Relaxed surfaces of ThMn2AlGe (I4mm)

Miller indices refer to the conventional cell with roughly a = 4.2 Å, c = 10.8 Å. A slab's termination, or an adsorbate's site, needn't be the most stable one. Unless it was free, the lattice is the bulk crystal's, which may come from another functional.

A (001) slab (4 Al, 4 Ge, 8 Mn and 4 Th atoms), relaxed in r2SCAN with the first 10 atoms held:
20
Lattice="4.1961 0 0 0 4.1961 0 0 0 36.2622" pbc="T T F"
Al 2.098 2.098 13.279
Mn 2.098 0 14.727
Mn 0 2.098 14.727
Ge 0 0 16.227
Th 2.098 2.098 17.487
Al 0 0 18.776
Mn 2.098 0 20.273
Mn 0 2.098 20.273
Ge 2.098 2.098 21.717
Th 0 0 22.971
Al 0 0 7.732
Mn 2.098 0 9.316
Mn 0 2.098 9.315
Ge 2.098 2.098 10.754
Th 0 0 12.027
Al 2.098 2.098 24.25
Mn 2.098 0 25.65
Mn 0 2.098 25.65
Ge 0 0 27.237
Th 2.098 2.098 27.951

A (001) slab (4 Al, 4 Ge, 8 Mn and 4 Th atoms), relaxed in r2SCAN with the first 10 atoms held:
20
Lattice="4.1961 0 0 0 4.1961 0 0 0 36.278" pbc="T T F"
Al 0 0 13.307
Mn 2.098 0 14.804
Mn 0 2.098 14.804
Ge 2.098 2.098 16.248
Th 0 0 17.502
Al 2.098 2.098 18.776
Mn 2.098 0 20.224
Mn 0 2.098 20.224
Ge 0 0 21.724
Th 2.098 2.098 22.983
Al 2.098 2.098 7.613
Mn 2.098 0 9.245
Mn 0 2.098 9.246
Ge 0 0 10.774
Th 2.098 2.098 12.014
Al 0 0 24.286
Mn 2.098 0 25.724
Mn 0 2.098 25.724
Ge 2.098 2.098 27.291
Th 0 0 28.011

A (103) slab (16 Al, 16 Ge, 32 Mn and 16 Th atoms), relaxed in r2SCAN with the first 40 atoms held:
80
Lattice="4.1961 0 0 0 33.3891 0 0 0 25.314" pbc="T T F"
Mn 2.098 5.846 10.566
Mn 0 14.235 10.614
Mn 2.098 22.541 10.566
Mn 0 30.93 10.614
Al 2.098 3.313 10.852
Al 0 11.669 10.863
Al 2.098 20.008 10.852
Al 0 28.364 10.863
Th 0 0.895 11.27
Th 2.098 9.241 11.269
Th 0 17.589 11.27
Th 2.098 25.935 11.269
Ge 0 6.831 11.697
Ge 2.098 15.183 11.702
Ge 0 23.526 11.697
Ge 2.098 31.878 11.702
Mn 0 4.264 11.944
Mn 0 20.959 11.944
Mn 2.098 12.653 11.992
Mn 2.098 29.348 11.992
Mn 2.098 2.682 13.322
Mn 2.098 19.377 13.322
Mn 0 11.071 13.37
Mn 0 27.766 13.37
Al 2.098 0.149 13.608
Al 0 8.506 13.619
Al 2.098 16.844 13.608
Al 0 25.2 13.619
Th 2.098 6.077 14.025
Th 0 14.425 14.026
Th 2.098 22.771 14.025
Th 0 31.12 14.026
Ge 0 3.668 14.453
Ge 2.098 12.019 14.458
Ge 0 20.362 14.453
Ge 2.098 28.714 14.458
Mn 0 1.1 14.7
Mn 2.098 9.489 14.748
Mn 0 17.795 14.7
Mn 2.098 26.184 14.748
Al 2.098 6.243 7.925
Al 2.098 22.938 7.925
Mn 2.098 8.837 8.037
Al 0 14.595 7.959
Mn 2.098 25.531 8.037
Al 0 31.29 7.959
Mn 0 0.488 8.084
Mn 0 17.182 8.084
Th 0 4.027 8.655
Th 2.098 12.377 8.686
Th 0 20.722 8.655
Th 2.098 29.071 8.686
Ge 2.098 1.72 8.805
Ge 2.098 18.415 8.805
Ge 0 10.051 8.852
Ge 0 26.746 8.852
Mn 0 7.384 9.108
Mn 2.098 15.776 9.141
Mn 0 24.078 9.108
Mn 2.098 32.471 9.141
Mn 2.098 16.212 16.148
Mn 2.098 32.907 16.148
Mn 0 7.922 16.187
Mn 0 24.616 16.187
Al 0 5.226 16.538
Al 2.098 13.564 16.533
Al 0 21.921 16.538
Al 2.098 30.259 16.533
Th 2.098 2.798 16.579
Th 0 11.169 16.636
Th 2.098 19.492 16.579
Th 0 27.863 16.636
Ge 0 0.668 17.237
Ge 0 17.363 17.237
Mn 2.098 6.536 17.306
Ge 2.098 9.059 17.287
Mn 0 14.843 17.298
Mn 2.098 23.231 17.306
Ge 2.098 25.754 17.287
Mn 0 31.537 17.298

A (112) slab (16 Al, 16 Ge, 32 Mn and 16 Th atoms), relaxed in r2SCAN with the first 40 atoms held:
80
Lattice="5.9341 0 0 0 24.9367 0 0 0 24.6614" pbc="T T F"
Ge 2.967 5.152 10.419
Ge 2.967 11.392 10.423
Ge 2.967 17.62 10.419
Ge 2.967 23.86 10.423
Th 0 0.027 11.02
Mn 1.484 3.127 11.01
Mn 4.451 3.127 11.01
Th 0 6.259 11.019
Mn 1.484 9.416 11.04
Mn 4.451 9.416 11.04
Th 0 12.495 11.02
Mn 1.484 15.595 11.01
Mn 4.451 15.595 11.01
Th 0 18.728 11.019
Mn 1.484 21.885 11.04
Mn 4.451 21.885 11.04
Al 2.967 1.147 11.626
Al 2.967 7.393 11.632
Al 2.967 13.615 11.626
Al 2.967 19.861 11.632
Ge 0 3.739 13.029
Ge 0 9.98 13.032
Ge 0 16.208 13.029
Ge 0 22.448 13.032
Mn 1.484 1.714 13.62
Mn 4.451 1.714 13.62
Th 2.967 4.847 13.628
Mn 1.484 8.004 13.65
Mn 4.451 8.004 13.65
Th 2.967 11.083 13.629
Mn 1.484 14.183 13.62
Mn 4.451 14.183 13.62
Th 2.967 17.316 13.628
Mn 1.484 20.472 13.65
Mn 4.451 20.472 13.65
Th 2.967 23.551 13.629
Al 0 5.981 14.242
Al 0 12.203 14.235
Al 0 18.449 14.242
Al 0 24.671 14.235
Ge 0 0.261 7.801
Ge 0 12.729 7.801
Ge 0 6.476 7.891
Ge 0 18.945 7.891
Th 2.967 1.354 8.449
Mn 1.559 4.531 8.357
Mn 4.375 4.531 8.357
Mn 1.536 10.814 8.405
Mn 4.398 10.814 8.405
Th 2.967 13.822 8.449
Mn 1.559 16.999 8.357
Mn 4.375 16.999 8.357
Mn 1.536 23.282 8.405
Mn 4.398 23.282 8.405
Th 2.967 7.573 8.518
Th 2.967 20.041 8.518
Al 0 2.524 8.851
Al 0 8.777 8.885
Al 0 14.993 8.851
Al 0 21.245 8.885
Ge 2.967 2.362 15.7
Ge 2.967 14.83 15.7
Ge 2.967 8.585 15.77
Ge 2.967 21.054 15.77
Th 0 3.503 16.087
Th 0 9.737 16.149
Th 0 15.971 16.087
Th 0 22.205 16.149
Mn 1.461 0.308 16.255
Mn 4.473 0.308 16.255
Mn 1.434 6.573 16.299
Mn 4.5 6.573 16.299
Mn 1.461 12.776 16.255
Mn 4.473 12.776 16.255
Mn 1.434 19.041 16.299
Mn 4.5 19.041 16.299
Al 2.967 4.586 16.925
Al 2.967 17.054 16.925
Al 2.967 10.818 16.973
Al 2.967 23.287 16.973

A (110) slab (16 Al, 16 Ge, 32 Mn and 16 Th atoms), relaxed in r2SCAN with the first 32 atoms held:
80
Lattice="5.9341 0 0 0 21.9313 0 0 0 27.4883" pbc="T T F"
Th 2.967 0.03 12.261
Al 0 1.304 12.261
Ge 2.967 4.252 12.261
Th 0 5.511 12.261
Al 2.967 6.801 12.261
Ge 0 9.742 12.261
Th 2.967 10.996 12.261
Al 0 12.269 12.261
Ge 2.967 15.218 12.261
Th 0 16.477 12.261
Al 2.967 17.766 12.261
Ge 0 20.707 12.261
Mn 1.484 2.752 13.744
Mn 4.451 2.752 13.744
Mn 1.484 8.298 13.744
Mn 4.451 8.298 13.744
Mn 1.484 13.718 13.744
Mn 4.451 13.718 13.744
Mn 1.484 19.264 13.744
Mn 4.451 19.264 13.744
Th 0 0.03 15.228
Al 2.967 1.304 15.228
Ge 0 4.252 15.228
Th 2.967 5.511 15.228
Al 0 6.801 15.228
Ge 2.967 9.742 15.228
Th 0 10.996 15.228
Al 2.967 12.269 15.228
Ge 0 15.218 15.228
Th 2.967 16.477 15.228
Al 0 17.766 15.228
Ge 2.967 20.707 15.228
Mn 1.46 8.314 8.022
Mn 4.487 8.32 8.022
Al 0.001 6.544 9.118
Al 2.967 1.296 9.224
Ge 2.968 9.978 9.184
Al 2.968 12.476 9.214
Al 0 17.77 9.24
Ge 0.001 15.298 9.335
Ge 2.967 20.744 9.286
Ge 0.001 4.091 9.378
Th 2.968 5.363 9.422
Th 0.001 11.117 9.407
Th 0 21.924 9.445
Th 2.967 16.412 9.492
Mn 1.45 8.272 10.684
Mn 4.483 8.271 10.686
Mn 1.437 13.75 10.745
Mn 4.498 13.75 10.745
Mn 1.485 19.251 10.7
Mn 4.45 19.251 10.7
Mn 1.523 2.695 10.763
Mn 4.411 2.695 10.763
Mn 1.497 8.282 16.659
Mn 4.439 8.284 16.658
Mn 1.521 19.235 16.734
Mn 4.414 19.236 16.735
Mn 1.48 2.777 16.776
Mn 4.454 2.775 16.775
Mn 1.393 13.61 16.771
Mn 4.541 13.609 16.77
Th 0.003 5.668 18.033
Th 2.969 0.064 18.126
Th 2.968 10.809 18.102
Ge 2.968 15.176 18.104
Th 0.001 16.463 18.066
Ge 2.971 4.491 18.234
Al 2.97 6.976 18.187
Ge 0.001 9.492 18.208
Ge 0.001 20.713 18.204
Al 2.968 17.653 18.293
Al 0.002 1.25 18.373
Al 0.001 11.939 18.436
Mn 1.455 13.716 19.524
Mn 4.486 13.72 19.523
Mn 1.457 2.955 19.566
Mn 4.497 2.966 19.567
Mn 1.513 19.258 19.61
Mn 4.431 19.253 19.61

A (102) slab (16 Al, 16 Ge, 32 Mn and 16 Th atoms, net moment 0.2 μB), relaxed in r2SCAN with the first 26 atoms held:
80
Lattice="4.1961 0 0 0 27.6169 0 0 0 28.9871" pbc="T T F"
Mn 0 5.315 12.847
Th 0 8.732 12.82
Mn 0 12.169 12.808
Mn 0 19.123 12.847
Th 0 22.541 12.82
Mn 0 25.977 12.808
Al 0 2.85 13.603
Al 0 16.659 13.603
Ge 2.098 6.461 13.724
Ge 2.098 20.269 13.724
Th 2.098 0.551 14.485
Mn 2.098 4.039 14.513
Mn 2.098 10.894 14.474
Th 2.098 14.36 14.485
Mn 2.098 17.848 14.513
Mn 2.098 24.702 14.474
Al 2.098 8.468 15.26
Al 2.098 22.277 15.26
Ge 0 12.085 15.386
Ge 0 25.893 15.386
Mn 0 9.619 16.141
Mn 0 23.427 16.141
Mn 0 2.764 16.179
Th 0 6.182 16.152
Mn 0 16.573 16.179
Th 0 19.991 16.152
Mn 2.098 2.01 8.103
Mn 2.098 15.913 8.08
Th 2.098 19.55 8.218
Al 2.098 13.332 8.378
Al 2.098 27.011 8.404
Ge 0 17.292 8.568
Ge 0 3.201 8.818
Mn 0 0.71 9.409
Mn 0 14.692 9.372
Th 0 11.323 9.605
Th 0 25.009 9.572
Mn 0 7.782 9.749
Mn 0 21.52 9.663
Al 0 5.254 10.206
Ge 2.098 9.089 10.229
Ge 2.098 22.779 10.188
Al 0 19.096 10.354
Mn 2.098 13.505 11.024
Mn 2.098 27.268 11.046
Mn 2.098 6.599 11.128
Th 2.098 3.033 11.163
Th 2.098 16.874 11.217
Mn 2.098 20.371 11.191
Al 2.098 11.038 11.91
Al 2.098 24.807 11.902
Ge 0 14.616 12.04
Ge 0 0.786 12.068
Al 0 0.309 16.944
Al 0 14.115 16.946
Ge 2.098 3.937 17.077
Ge 2.098 17.788 17.075
Mn 2.098 1.479 17.829
Th 2.098 11.793 17.766
Mn 2.098 15.337 17.817
Mn 2.098 22.137 17.789
Th 2.098 25.642 17.776
Mn 2.098 8.339 17.865
Ge 0 23.49 18.64
Ge 0 9.642 18.68
Al 2.098 5.837 18.802
Al 2.098 19.741 18.841
Mn 0 7.204 19.313
Mn 0 21.048 19.268
Th 0 3.504 19.368
Th 0 17.423 19.387
Mn 0 0.221 19.578
Mn 0 14.173 19.556
Al 0 11.578 20.304
Ge 2.098 1.563 20.411
Ge 2.098 15.489 20.401
Al 0 25.255 20.494
Th 2.098 22.918 20.755
Mn 2.098 13.01 20.869
Mn 2.098 26.714 20.924
